Relaxed crystal structures

AuI2Cl (P21/m), relaxed in r2SCAN+rVV10:
{"group": "P2_1/m", "cell": {"a": 9.244, "b": 6.824, "c": 4.512, "beta": 116.79}, "sites": [["I", "2e", 0.7986, 0.25, 0.7102], ["I", "2e", 0.5107, 0.25, 0.772], ["Cl", "2e", 0.2236, 0.25, 0.85], ["Au", "2e", 1.0166, 0.25, 0.3144]]}

AuTe2Cl (Cmcm), relaxed in r2SCAN+rVV10:
{"group": "Cmcm", "cell": {"a": 3.928, "b": 14.162, "c": 8.31}, "sites": [["Au", "4a", 0, 0, 0], ["Te", "8f", 0, 0.6199, 0.0795], ["Cl", "4c", 0, 0.8341, 0.25]]}

CuTe2Cl (P21/c), relaxed in r2SCAN+rVV10:
{"group": "P2_1/c", "cell": {"a": 8.166, "b": 4.977, "c": 15.185, "beta": 135.06}, "sites": [["Te", "4e", 0.3001, 0.206, 0.3591], ["Te", "4e", 0.005, 0.5094, 0.1352], ["Cu", "4e", 0.3248, 0.855, 0.2484], ["Cl", "4e", 0.6653, 0.6037, 0.377]]}
